Relaxed point defects in ZnBeSe2 (Pm)

Each is one defect in a periodic cell, named by the atoms that it adds and removes. Nearby atoms may have rearranged, and its site needn't be the most stable one. Unless it was free, the lattice is the bulk crystal's, which may come from another functional.

One interstitial Be atom (Be49Se96Zn48, charge +2), loosely relaxed in r2SCAN:
193
Lattice="0 7.6095 -6.2796 0 -7.6095 -6.2796 -39.9252 0 0" pbc="T T T"
Zn -25.97 -0.001 -12.556
Zn -39.253 0.007 -12.538
Se -29.082 -1.903 -10.32
Se -22.898 -1.903 -10.307
Se -32.566 -0.001 -10.297
Se -19.404 0 -10.33
Se -12.776 0.002 -10.322
Se -6.535 -0.003 -10.328
Se -29.082 1.901 -10.32
Se -22.898 1.902 -10.307
Se -35.62 -1.903 -10.146
Se -16.321 -1.903 -10.119
Se -9.648 -1.901 -10.104
Se -2.9 -1.919 -10.111
Se -39.217 -0.003 -10.142
Se -25.983 -0.001 -10.103
Se -35.621 1.903 -10.146
Se -16.321 1.902 -10.119
Se -9.649 1.902 -10.127
Se -2.918 1.901 -10.135
Be -7.523 1.901 -9.565
Be -7.532 -1.895 -9.464
Be -23.845 -0.001 -9.455
Be -10.748 0.004 -9.465
Zn -4.234 -0.016 -9.543
Zn -36.85 -3.806 -9.39
Zn -30.265 -3.805 -9.412
Be -10.763 -3.79 -9.43
Be -33.484 -1.903 -9.447
Be -27.033 -1.903 -9.431
Zn -20.627 -1.902 -9.426
Zn -14.017 -1.899 -9.404
Zn -0.518 -1.906 -9.4
Zn -36.855 0 -9.393
Zn -30.266 -0.001 -9.411
Be -17.381 0 -9.442
Be -33.484 1.901 -9.448
Be -27.033 1.902 -9.431
Zn -20.628 1.902 -9.425
Zn -14.017 1.902 -9.402
Zn -0.538 1.901 -9.432
Zn -36.857 3.804 -9.393
Zn -30.265 3.804 -9.412
Se -33.382 -5.707 -7.165
Se -27.182 -5.708 -7.18
Se -7.349 -5.709 -7.177
Se -23.686 -3.805 -7.165
Se -17.481 -3.807 -7.197
Se -10.864 -3.807 -7.189
Se -33.383 -1.903 -7.165
Se -27.182 -1.903 -7.181
Se -7.387 -1.931 -7.175
Se -23.686 0 -7.165
Se -17.479 0 -7.196
Se -10.855 -0.026 -7.203
Se -33.38 1.902 -7.166
Se -27.182 1.901 -7.18
Se -7.354 1.901 -7.192
Be -5.231 1.902 -7.212
Se -23.687 3.804 -7.164
Se -17.479 3.804 -7.196
Se -10.853 3.829 -7.203
Se -33.383 5.706 -7.165
Se -27.182 5.707 -7.181
Se -7.389 5.733 -7.176
Se -20.592 -5.707 -6.971
Se -13.943 -5.708 -6.967
Se -0.681 -5.71 -6.974
Se -36.975 -3.809 -6.996
Se -30.288 -3.806 -6.962
Se -4.29 -3.783 -7.011
Se -20.591 -1.903 -6.972
Se -13.949 -1.907 -6.968
Se -0.628 -1.892 -7.003
Se -36.964 -0.001 -6.998
Se -30.289 -0.002 -6.961
Se -4.293 0.007 -7.017
Se -20.591 1.902 -6.971
Se -13.937 1.903 -6.965
Se -0.606 1.902 -7.028
Se -36.964 3.804 -6.998
Se -30.288 3.805 -6.962
Se -4.293 3.795 -7.018
Se -20.591 5.706 -6.972
Se -13.95 5.711 -6.967
Se -0.628 5.693 -7.004
Zn -35.633 -5.709 -6.286
Be -29.215 -5.708 -6.29
Be -22.741 -5.707 -6.318
Zn -16.319 -5.707 -6.272
Zn -9.68 -5.707 -6.31
Zn -2.991 -5.708 -6.277
Zn -39.254 -3.817 -6.258
Be -32.409 -3.805 -6.304
Zn -25.97 -3.806 -6.277
Be -19.544 -3.805 -6.3
Be -12.933 -3.807 -6.29
Be -6.413 -3.812 -6.331
Zn -35.634 -1.907 -6.284
Be -29.214 -1.903 -6.289
Be -22.74 -1.903 -6.318
Zn -16.327 -1.904 -6.273
Zn -9.698 -1.925 -6.264
Be -6.474 -0.123 -6.264
Be -32.409 -0.001 -6.304
Zn -25.97 -0.001 -6.276
Be -19.544 0 -6.301
Be -12.939 -0.012 -6.295
Zn -35.628 1.902 -6.285
Be -29.215 1.901 -6.29
Be -22.74 1.902 -6.318
Zn -16.319 1.902 -6.272
Be -32.409 3.804 -6.304
Zn -25.97 3.804 -6.276
Be -19.544 3.804 -6.3
Be -12.938 3.817 -6.296
Be -6.473 3.925 -6.266
Zn -35.635 5.71 -6.284
Be -29.214 5.707 -6.29
Be -22.741 5.706 -6.318
Zn -16.328 5.708 -6.272
Zn -9.699 5.728 -6.265
Zn -2.832 -2.08 -6.191
Zn -39.228 0 -6.237
Zn -9.964 1.901 -6.162
Zn -2.787 1.9 -6.159
Zn -39.228 3.804 -6.236
Zn -2.831 5.881 -6.192
Se -19.404 0 -4.051
Se -32.566 -3.806 -4.018
Se -19.405 -3.805 -4.05
Se -12.777 -3.808 -4.043
Se -6.534 -3.805 -4.046
Se -29.082 -1.902 -4.041
Se -22.898 -1.902 -4.028
Se -32.567 -0.002 -4.018
Se -12.777 -0.002 -4.046
Se -6.533 -0.008 -4.022
Se -29.082 1.901 -4.041
Se -22.898 1.902 -4.028
Se -32.566 3.805 -4.018
Se -19.405 3.804 -4.05
Se -12.777 3.806 -4.046
Se -6.534 3.813 -4.024
Se -39.217 -3.804 -3.861
Se -35.62 -1.904 -3.866
Se -35.618 1.902 -3.867
Se -25.982 -3.805 -3.824
Se -16.321 -1.902 -3.84
Se -9.648 -1.905 -3.823
Se -2.9 -1.887 -3.829
Se -39.216 0.009 -3.848
Se -25.983 -0.001 -3.823
Se -16.32 1.902 -3.84
Se -9.651 1.902 -3.793
Se -2.912 1.902 -3.805
Se -39.217 3.793 -3.847
Se -25.983 3.804 -3.824
Zn -4.233 -3.789 -3.263
Be -23.845 -3.805 -3.175
Be -17.381 -3.805 -3.163
Be -10.75 -3.81 -3.185
Be -33.484 -1.904 -3.167
Be -27.033 -1.903 -3.152
Be -7.531 -1.912 -3.186
Be -23.845 -0.001 -3.175
Be -17.381 0 -3.162
Zn -4.243 -0.002 -3.162
Be -33.482 1.902 -3.167
Be -27.033 1.902 -3.151
Be -7.515 1.903 -3.182
Be -23.845 3.804 -3.175
Be -17.381 3.804 -3.162
Zn -4.243 3.806 -3.164
Zn -20.627 -1.902 -3.146
Zn -14.017 -1.906 -3.124
Zn -0.517 -1.901 -3.12
Zn -36.849 0 -3.11
Zn -30.266 -0.001 -3.131
Be -10.763 -0.015 -3.15
Zn -20.627 1.901 -3.146
Zn -14.016 1.902 -3.122
Zn -0.526 1.901 -3.08
Se -23.686 -0.001 -0.885
Se -17.482 0.002 -0.916
Se -10.864 0.002 -0.908
Se -36.976 0.002 -0.716
Se -30.289 -0.001 -0.682
Se -4.288 -0.025 -0.732
Be -6.413 0.004 -0.054
Be -32.41 -0.001 -0.024
Be -19.545 0 -0.021
Be -12.933 0.002 -0.01

One interstitial Be atom (Be49Se96Zn48, charge +1, atomic moments summing to 0.5 μB), loosely relaxed in r2SCAN:
193
Lattice="0 7.6095 -6.2796 0 -7.6095 -6.2796 -39.9252 0 0" pbc="T T T"
Zn -39.288 0.004 -12.524
Se -29.082 -1.903 -10.32
Se -22.893 -1.903 -10.307
Se -32.568 -0.002 -10.297
Se -19.398 -0.001 -10.329
Se -12.773 -0.001 -10.324
Se -6.559 -0.016 -10.345
Se -29.082 1.901 -10.32
Se -22.893 1.902 -10.307
Se -2.796 1.901 -10.206
Se -35.618 -1.903 -10.143
Se -16.315 -1.902 -10.112
Se -9.651 -1.906 -10.11
Se -2.962 -1.836 -10.076
Se -39.206 -0.028 -10.129
Se -25.981 -0.001 -10.106
Se -35.623 1.902 -10.143
Se -16.315 1.902 -10.112
Se -9.654 1.902 -10.119
Be -7.52 -1.899 -9.47
Be -23.843 -0.001 -9.457
Be -10.732 0.003 -9.458
Be -7.5 1.901 -9.535
Zn -36.88 -3.8 -9.389
Zn -30.28 -3.806 -9.411
Be -33.499 -1.906 -9.445
Be -27.036 -1.903 -9.434
Zn -20.614 -1.903 -9.427
Zn -13.993 -1.903 -9.407
Zn -0.602 -1.899 -9.391
Zn -36.872 -0.003 -9.386
Zn -30.28 -0.001 -9.411
Be -17.368 0 -9.436
Zn -4.288 0.165 -9.44
Be -33.502 1.902 -9.446
Be -27.036 1.902 -9.434
Zn -20.613 1.902 -9.427
Zn -13.993 1.902 -9.406
Zn -0.49 1.902 -9.413
Zn -4.287 3.639 -9.441
Zn -36.873 3.807 -9.386
Zn -30.28 3.804 -9.411
Be -5.168 1.901 -7.707
Se -33.394 -5.708 -7.162
Se -27.183 -5.708 -7.183
Se -7.354 -5.708 -7.18
Se -23.683 -3.806 -7.166
Se -17.471 -3.805 -7.188
Se -10.85 -3.803 -7.185
Se -33.392 -1.903 -7.162
Se -27.183 -1.903 -7.183
Se -7.366 -1.908 -7.179
Se -23.683 -0.001 -7.165
Se -17.47 0 -7.188
Se -10.846 -0.012 -7.198
Se -33.394 1.902 -7.162
Se -27.183 1.902 -7.183
Se -7.353 1.901 -7.192
Se -23.683 3.804 -7.165
Se -17.47 3.804 -7.188
Se -10.845 3.815 -7.198
Se -33.392 5.706 -7.162
Se -27.183 5.706 -7.183
Se -7.366 5.71 -7.179
Se -20.587 -5.707 -6.971
Se -13.932 -5.707 -6.969
Se -0.658 -5.709 -6.995
Se -36.99 -3.806 -6.993
Se -30.291 -3.805 -6.96
Se -4.298 -3.792 -7.013
Se -20.587 -1.903 -6.971
Se -13.935 -1.904 -6.97
Se -0.658 -1.9 -6.987
Se -36.99 0 -6.989
Se -30.291 -0.001 -6.96
Se -20.587 1.902 -6.972
Se -13.928 1.902 -6.969
Se -0.646 1.901 -7.01
Se -36.99 3.803 -6.989
Se -30.291 3.804 -6.961
Se -20.587 5.706 -6.971
Se -13.935 5.708 -6.97
Se -0.658 5.703 -6.988
Se -4.278 -0.011 -6.929
Se -4.278 3.814 -6.93
Zn -35.667 -5.708 -6.287
Be -29.221 -5.708 -6.291
Be -22.733 -5.708 -6.319
Zn -16.289 -5.708 -6.266
Zn -9.654 -5.708 -6.297
Zn -2.984 -5.707 -6.321
Be -32.424 -3.806 -6.307
Zn -25.97 -3.806 -6.281
Be -19.53 -3.805 -6.301
Be -12.905 -3.806 -6.292
Be -6.417 -3.805 -6.334
Zn -35.667 -1.905 -6.286
Be -29.221 -1.903 -6.291
Be -22.733 -1.903 -6.319
Zn -16.291 -1.902 -6.266
Zn -9.656 -1.91 -6.277
Be -6.439 -0.069 -6.266
Be -32.424 0 -6.306
Zn -25.97 -0.001 -6.282
Be -19.53 0 -6.301
Be -12.909 -0.005 -6.294
Zn -35.665 1.901 -6.283
Be -29.221 1.902 -6.291
Be -22.733 1.902 -6.319
Zn -16.288 1.902 -6.266
Be -32.424 3.803 -6.307
Zn -25.97 3.804 -6.281
Be -19.529 3.804 -6.301
Be -12.908 3.809 -6.294
Be -6.439 3.872 -6.265
Zn -35.667 5.708 -6.286
Be -29.221 5.706 -6.291
Be -22.733 5.707 -6.319
Zn -16.291 5.707 -6.266
Zn -9.656 5.713 -6.277
Zn -39.288 -3.812 -6.245
Zn -2.895 -2.045 -6.169
Zn -39.285 0.002 -6.234
Zn -9.818 1.902 -6.21
Zn -2.873 1.902 -6.156
Zn -39.286 3.801 -6.234
Zn -2.895 5.848 -6.169
Se -6.559 -3.79 -4.064
Se -32.568 -3.805 -4.017
Se -19.399 -3.805 -4.049
Se -12.774 -3.805 -4.044
Se -29.082 -1.902 -4.04
Se -22.893 -1.903 -4.028
Se -32.568 0.002 -4.017
Se -19.398 -0.001 -4.05
Se -12.77 0.001 -4.045
Se -6.536 -0.002 -4.019
Se -29.081 1.902 -4.041
Se -22.893 1.902 -4.027
Se -32.568 3.802 -4.018
Se -19.398 3.804 -4.049
Se -12.771 3.803 -4.045
Se -6.537 3.805 -4.018
Se -35.617 -1.904 -3.864
Se -35.63 1.901 -3.862
Se -39.206 -3.779 -3.849
Se -25.981 -3.805 -3.827
Se -2.962 -1.968 -3.797
Se -16.315 -1.903 -3.832
Se -9.651 -1.901 -3.83
Se -39.233 -0.012 -3.843
Se -25.981 -0.001 -3.827
Se -16.317 1.902 -3.833
Se -9.648 1.901 -3.806
Se -2.913 1.902 -3.796
Se -39.233 3.816 -3.842
Se -25.981 3.804 -3.827
Be -23.843 -3.805 -3.178
Be -17.368 -3.806 -3.157
Be -10.732 -3.809 -3.179
Be -33.498 -1.901 -3.166
Be -27.036 -1.903 -3.155
Be -7.52 -1.907 -3.191
Be -23.843 -0.001 -3.178
Be -17.367 -0.001 -3.157
Be -10.74 -0.011 -3.151
Zn -4.233 -0.023 -3.162
Be -33.506 1.902 -3.165
Be -27.035 1.901 -3.155
Be -7.505 1.901 -3.179
Be -23.843 3.804 -3.178
Be -17.367 3.805 -3.157
Be -10.74 3.814 -3.152
Zn -4.233 3.827 -3.163
Zn -20.614 -1.902 -3.148
Zn -13.993 -1.902 -3.127
Zn -0.602 -1.906 -3.112
Zn -36.88 -0.007 -3.109
Zn -30.28 0.001 -3.131
Zn -20.613 1.902 -3.148
Zn -13.996 1.902 -3.125
Zn -0.54 1.902 -3.103
Se -23.683 0 -0.886
Se -17.471 0 -0.909
Se -10.85 -0.003 -0.905
Se -36.99 -0.001 -0.713
Se -30.292 -0.001 -0.68
Se -4.297 -0.013 -0.731
Be -6.417 -0.002 -0.055
Be -32.424 -0.001 -0.026
Zn -25.97 -0.001 -0.002
Be -19.53 -0.001 -0.022
Be -12.905 0 -0.013

Se in place of one Zn atom (Be48Se97Zn47, charge +2), loosely relaxed in r2SCAN:
192
Lattice="0 7.6095 -6.2796 0 -7.6095 -6.2796 -39.9252 0 0" pbc="T T T"
Zn -39.298 0.005 -12.547
Zn -25.941 0 -12.546
Se -29.064 -1.904 -10.315
Se -22.887 -1.903 -10.296
Se -32.543 -0.005 -10.289
Se -19.399 0 -10.324
Se -12.775 -0.001 -10.325
Se -6.58 -0.015 -10.319
Se -29.064 1.903 -10.315
Se -22.885 1.903 -10.299
Se -35.573 1.905 -10.164
Se -35.604 -1.924 -10.147
Se -16.312 -1.903 -10.107
Se -9.662 -1.91 -10.112
Se -2.92 -1.892 -10.137
Se -39.107 -0.088 -10.123
Se -25.973 0 -10.095
Se -16.313 1.902 -10.107
Se -9.659 1.901 -10.108
Se -3.216 1.897 -10.127
Be -7.547 -1.916 -9.451
Be -23.826 0.001 -9.45
Zn -36.892 -3.809 -9.396
Zn -30.24 -3.804 -9.403
Be -33.465 -1.908 -9.439
Be -27.014 -1.903 -9.42
Zn -20.601 -1.902 -9.414
Zn -13.984 -1.904 -9.403
Zn -0.621 -1.932 -9.39
Zn -4.369 -0.118 -9.391
Zn -36.75 0.005 -9.357
Zn -30.237 -0.002 -9.404
Be -17.36 -0.001 -9.432
Be -10.741 -0.004 -9.439
Be -33.451 1.904 -9.445
Be -27.015 1.903 -9.419
Zn -20.601 1.902 -9.413
Zn -13.985 1.902 -9.404
Be -7.541 1.9 -9.45
Se -0.728 1.908 -9.437
Zn -36.748 3.807 -9.357
Zn -30.236 3.809 -9.404
Se -33.378 -5.706 -7.159
Se -27.167 -5.708 -7.168
Se -7.366 -5.709 -7.168
Se -23.669 -3.804 -7.16
Se -17.467 -3.805 -7.185
Se -10.855 -3.809 -7.19
Se -33.374 -1.903 -7.159
Se -27.166 -1.902 -7.169
Se -7.375 -1.907 -7.166
Se -23.671 -0.001 -7.161
Se -17.468 -0.001 -7.184
Se -10.853 -0.001 -7.19
Se -33.383 1.904 -7.158
Se -27.168 1.902 -7.168
Se -7.366 1.9 -7.167
Se -23.67 3.805 -7.16
Se -17.467 3.804 -7.185
Se -10.853 3.801 -7.19
Se -33.374 5.71 -7.159
Se -27.166 5.708 -7.169
Se -7.375 5.707 -7.166
Se -20.583 -5.707 -6.962
Se -13.936 -5.708 -6.969
Se -36.998 -3.802 -6.991
Se -30.279 -3.804 -6.956
Se -4.304 -3.805 -7.019
Se -20.584 -1.903 -6.964
Se -13.934 -1.903 -6.968
Se -0.691 -1.904 -6.989
Se -36.96 0.007 -6.978
Se -30.279 -0.001 -6.955
Se -4.322 -0.034 -6.989
Se -20.583 1.903 -6.962
Se -13.935 1.902 -6.97
Se -0.707 1.905 -7.004
Se -36.961 3.802 -6.978
Se -30.28 3.807 -6.955
Se -4.321 3.835 -6.989
Se -20.584 5.706 -6.963
Se -13.934 5.706 -6.968
Se -0.691 5.717 -6.99
Se -0.703 -5.702 -6.926
Zn -35.647 -5.707 -6.316
Be -29.2 -5.706 -6.284
Be -22.723 -5.708 -6.308
Zn -16.28 -5.708 -6.26
Zn -9.677 -5.709 -6.282
Zn -3.064 -5.708 -6.277
Zn -39.297 -3.8 -6.268
Be -32.399 -3.805 -6.296
Zn -25.941 -3.805 -6.268
Be -19.519 -3.805 -6.295
Be -12.906 -3.807 -6.293
Be -6.448 -3.806 -6.326
Zn -35.632 -1.918 -6.292
Be -29.199 -1.902 -6.284
Be -22.723 -1.902 -6.306
Zn -16.279 -1.903 -6.261
Zn -9.685 -1.906 -6.282
Zn -3.035 -1.923 -6.252
Zn -39.253 -0.062 -6.278
Be -32.4 0.003 -6.298
Zn -25.942 0 -6.267
Be -19.52 -0.001 -6.296
Be -12.906 0 -6.293
Be -6.465 -0.007 -6.306
Be -29.202 1.903 -6.285
Be -22.723 1.902 -6.308
Zn -16.279 1.902 -6.26
Zn -9.679 1.901 -6.281
Zn -3.15 1.902 -6.267
Be -32.401 3.804 -6.297
Zn -25.942 3.805 -6.268
Be -19.519 3.805 -6.295
Be -12.906 3.803 -6.293
Be -6.464 3.807 -6.305
Zn -39.255 3.875 -6.279
Zn -35.632 5.726 -6.292
Be -29.199 5.708 -6.284
Be -22.723 5.707 -6.306
Zn -16.279 5.707 -6.26
Zn -9.685 5.707 -6.282
Zn -3.036 5.725 -6.252
Zn -35.627 1.904 -6.247
Se -32.543 -3.797 -4.008
Se -19.4 -3.805 -4.043
Se -12.776 -3.805 -4.046
Se -6.58 -3.794 -4.038
Se -29.063 -1.898 -4.036
Se -22.887 -1.903 -4.017
Se -32.55 0.004 -4.011
Se -19.4 0 -4.044
Se -12.775 0.002 -4.046
Se -6.538 -0.003 -4.026
Se -29.065 1.903 -4.036
Se -22.885 1.903 -4.019
Se -32.55 3.805 -4.01
Se -19.401 3.804 -4.043
Se -12.776 3.802 -4.046
Se -6.538 3.804 -4.025
Se -35.603 -1.875 -3.868
Se -2.919 -1.917 -3.856
Se -39.243 0.027 -3.872
Se -2.908 1.9 -3.878
Se -39.246 3.786 -3.872
Se -25.972 -3.804 -3.818
Se -39.103 -3.708 -3.843
Se -16.312 -1.903 -3.828
Se -9.661 -1.898 -3.832
Se -25.972 0.002 -3.816
Se -35.615 1.905 -3.836
Se -16.315 1.902 -3.828
Se -9.648 1.901 -3.829
Se -25.972 3.804 -3.818
Be -23.827 -3.806 -3.169
Be -17.36 -3.805 -3.153
Be -10.742 -3.803 -3.16
Be -33.464 -1.894 -3.16
Be -7.546 -1.892 -3.172
Be -23.825 0.001 -3.171
Be -17.36 -0.001 -3.152
Be -10.741 0.003 -3.16
Zn -4.266 -0.001 -3.169
Be -33.473 1.904 -3.157
Be -7.524 1.901 -3.174
Be -23.825 3.804 -3.169
Be -17.36 3.805 -3.153
Be -10.742 3.799 -3.16
Zn -4.265 3.803 -3.171
Zn -4.368 -3.696 -3.111
Be -27.014 -1.901 -3.14
Zn -20.601 -1.902 -3.134
Zn -13.984 -1.902 -3.124
Zn -0.618 -1.864 -3.111
Zn -36.89 0.01 -3.115
Zn -30.241 0.002 -3.123
Be -27.014 1.903 -3.138
Zn -20.601 1.902 -3.133
Zn -13.988 1.901 -3.123
Zn -0.62 1.905 -3.068
Se -23.67 -0.001 -0.882
Se -17.468 -0.001 -0.905
Se -10.855 0.002 -0.91
Se -36.999 -0.001 -0.711
Se -30.279 0.001 -0.676
Se -4.304 -0.002 -0.738
Be -32.399 0.002 -0.017
Be -19.52 -0.001 -0.016
Be -12.907 0 -0.013
Be -6.449 -0.003 -0.048

Se in place of one Zn atom (Be48Se97Zn47, charge +1, atomic moments summing to 0.7 μB), loosely relaxed in r2SCAN:
192
Lattice="0 7.6095 -6.2796 0 -7.6095 -6.2796 -39.9252 0 0" pbc="T T T"
Zn -39.293 -0.015 -12.501
Zn -25.923 0 -12.546
Se -29.044 -1.903 -10.319
Se -22.878 -1.902 -10.301
Se -32.525 -0.01 -10.299
Se -19.399 -0.001 -10.315
Se -12.794 -0.003 -10.317
Se -6.615 -0.03 -10.317
Se -29.046 1.904 -10.318
Se -22.879 1.902 -10.299
Se -35.589 -1.916 -10.156
Se -3.306 1.83 -10.155
Se -35.554 1.879 -10.166
Se -16.33 -1.903 -10.101
Se -9.687 -1.915 -10.11
Se -2.906 -1.923 -10.134
Se -39.154 0.003 -10.112
Se -25.949 0 -10.095
Se -16.329 1.901 -10.101
Se -9.675 1.898 -10.107
Be -33.46 -1.91 -9.451
Be -7.567 -1.924 -9.456
Be -33.441 1.896 -9.454
Zn -36.883 -3.803 -9.418
Zn -30.233 -3.804 -9.406
Be -26.996 -1.903 -9.427
Zn -20.601 -1.903 -9.406
Zn -14.002 -1.906 -9.394
Zn -0.568 -1.867 -9.4
Zn -4.393 -0.186 -9.38
Zn -36.82 -0.005 -9.394
Zn -30.231 -0.002 -9.406
Be -23.811 -0.001 -9.446
Be -17.369 -0.001 -9.421
Be -10.757 -0.004 -9.438
Be -26.998 1.903 -9.428
Zn -20.601 1.902 -9.408
Zn -14.002 1.901 -9.394
Be -7.552 1.898 -9.445
Se -0.943 2.267 -9.362
Zn -36.684 3.808 -9.354
Zn -30.234 3.808 -9.407
Se -33.367 -5.708 -7.163
Se -27.148 -5.707 -7.176
Se -7.379 -5.714 -7.165
Se -23.653 -3.806 -7.158
Se -17.479 -3.805 -7.176
Se -10.877 -3.81 -7.186
Se -33.36 -1.904 -7.169
Se -27.148 -1.903 -7.177
Se -7.395 -1.911 -7.168
Se -23.652 0 -7.156
Se -17.479 -0.001 -7.176
Se -10.875 -0.001 -7.187
Se -33.366 1.903 -7.165
Se -27.148 1.903 -7.177
Se -7.379 1.897 -7.163
Se -23.653 3.804 -7.158
Se -17.479 3.804 -7.176
Se -10.876 3.801 -7.187
Se -33.366 5.708 -7.165
Se -27.148 5.707 -7.177
Se -7.393 5.705 -7.168
Se -20.574 -5.708 -6.957
Se -13.949 -5.709 -6.96
Se -36.982 -3.806 -7.01
Se -30.262 -3.806 -6.956
Se -4.319 -3.806 -7.016
Se -20.573 -1.903 -6.956
Se -13.948 -1.904 -6.96
Se -0.697 -1.933 -6.998
Se -36.95 -0.002 -6.998
Se -30.261 0 -6.957
Se -4.337 -0.042 -6.978
Se -20.574 1.902 -6.957
Se -13.949 1.901 -6.961
Se -0.721 1.887 -6.971
Se -36.967 3.793 -6.979
Se -30.262 3.806 -6.957
Se -4.332 3.832 -6.999
Se -20.573 5.707 -6.956
Se -13.948 5.705 -6.96
Se -0.685 5.718 -7.011
Se -0.696 -5.717 -6.926
Zn -35.651 -5.713 -6.312
Be -29.182 -5.707 -6.29
Be -22.708 -5.707 -6.306
Zn -16.298 -5.707 -6.255
Zn -9.685 -5.71 -6.285
Zn -3.056 -5.716 -6.301
Zn -39.288 -3.811 -6.257
Be -32.391 -3.806 -6.307
Zn -25.923 -3.805 -6.265
Be -19.523 -3.805 -6.286
Be -12.923 -3.807 -6.283
Be -6.461 -3.806 -6.323
Zn -35.627 -1.917 -6.302
Be -29.182 -1.902 -6.291
Be -22.708 -1.903 -6.308
Zn -16.297 -1.903 -6.255
Zn -9.693 -1.906 -6.281
Zn -39.254 -0.089 -6.317
Be -32.39 0.002 -6.308
Zn -25.923 0 -6.266
Be -19.523 0 -6.286
Be -12.922 0 -6.284
Be -6.474 -0.015 -6.301
Zn -35.624 1.9 -6.262
Be -29.182 1.903 -6.292
Be -22.708 1.902 -6.307
Zn -16.298 1.902 -6.255
Zn -9.685 1.9 -6.284
Zn -3.139 1.903 -6.26
Be -32.391 3.803 -6.308
Zn -25.923 3.805 -6.266
Be -19.523 3.804 -6.286
Be -12.922 3.802 -6.284
Be -6.467 3.808 -6.307
Zn -39.286 3.857 -6.272
Zn -35.641 5.713 -6.301
Be -29.182 5.708 -6.291
Be -22.708 5.706 -6.308
Zn -16.297 5.706 -6.255
Zn -9.692 5.704 -6.284
Zn -3.023 5.716 -6.255
Zn -3.034 -1.925 -6.241
Se -32.531 -3.8 -4.02
Se -19.399 -3.805 -4.036
Se -12.793 -3.805 -4.037
Se -6.619 -3.787 -4.042
Se -29.045 -1.901 -4.039
Se -22.878 -1.902 -4.021
Se -32.524 0.011 -4.02
Se -19.4 -0.001 -4.035
Se -12.792 0.002 -4.037
Se -6.551 -0.008 -4.023
Se -29.044 1.905 -4.04
Se -22.878 1.902 -4.019
Se -32.534 3.802 -4.02
Se -19.399 3.805 -4.036
Se -12.792 3.8 -4.037
Se -6.551 3.8 -4.027
Se -39.001 -3.671 -3.856
Se -35.56 -1.862 -3.878
Se -39.234 0.076 -3.908
Se -35.596 1.903 -3.85
Se -2.92 1.881 -3.864
Se -39.237 3.808 -3.869
Se -25.949 -3.804 -3.814
Se -16.329 -1.903 -3.821
Se -9.686 -1.895 -3.829
Se -2.899 -1.948 -3.842
Se -25.948 0.001 -3.815
Se -16.331 1.901 -3.821
Se -9.662 1.9 -3.828
Se -25.947 3.804 -3.814
Be -23.811 -3.804 -3.168
Be -10.756 -3.806 -3.158
Be -33.441 -1.886 -3.169
Be -7.565 -1.892 -3.176
Be -23.811 -0.001 -3.167
Be -10.755 0.004 -3.159
Zn -4.259 -0.036 -3.171
Be -33.461 1.903 -3.162
Be -7.529 1.897 -3.174
Be -23.81 3.805 -3.168
Be -10.756 3.796 -3.159
Zn -4.266 3.792 -3.166
Be -17.369 -3.805 -3.141
Zn -4.385 -3.734 -3.137
Be -26.997 -1.901 -3.148
Zn -20.602 -1.903 -3.127
Zn -14.002 -1.901 -3.114
Zn -0.541 -1.849 -3.133
Zn -36.887 0.004 -3.135
Zn -30.23 0.004 -3.125
Be -17.37 -0.001 -3.141
Be -26.996 1.903 -3.147
Zn -20.6 1.902 -3.128
Zn -14.003 1.901 -3.115
Zn -0.609 1.929 -3.061
Be -17.37 3.804 -3.141
Se -23.652 0 -0.877
Se -17.479 -0.001 -0.896
Se -10.876 0 -0.907
Se -36.994 -0.007 -0.729
Se -30.263 0.001 -0.677
Se -4.318 -0.016 -0.742
Be -32.393 0 -0.027
Be -19.522 -0.001 -0.006
Be -12.922 -0.001 -0.004
Be -6.458 -0.012 -0.043
